Relaxed point defects in Ta3Os (Pm-3n)

Each is one defect in a periodic cell, named by the atoms that it adds and removes. Nearby atoms may have rearranged, and its site needn't be the most stable one. Unless it was free, the lattice is the bulk crystal's, which may come from another functional.

One interstitial Cu atom (CuOs4Ta12), relaxed in r2SCAN with the lattice free:
17
Lattice="-5.2379 -5.2379 0 -0.0058 5.2437 -5.2437 0 -5.2379 -5.2379" pbc="T T T"
Os -2.76 -2.46 -7.976
Ta -3.909 -5.101 -7.894
Ta -1.338 0.074 -7.835
Ta -4.921 -7.471 -6.551
Cu -1.335 -3.885 -6.551
Ta -0.056 2.637 -6.554
Ta -2.678 -1.311 -5.334
Os -0.058 0.076 -5.274
Ta -2.619 1.356 -5.272
Ta -2.551 -6.459 -5.207
Os -5.153 -0.066 -5.132
Ta -2.987 -3.885 -4.899
Ta -5.229 -7.907 -3.976
Ta -0.118 2.696 -3.887
Ta -1.335 -0.299 -2.965
Os -2.612 -2.608 -2.59
Ta -3.998 -5.229 -2.529
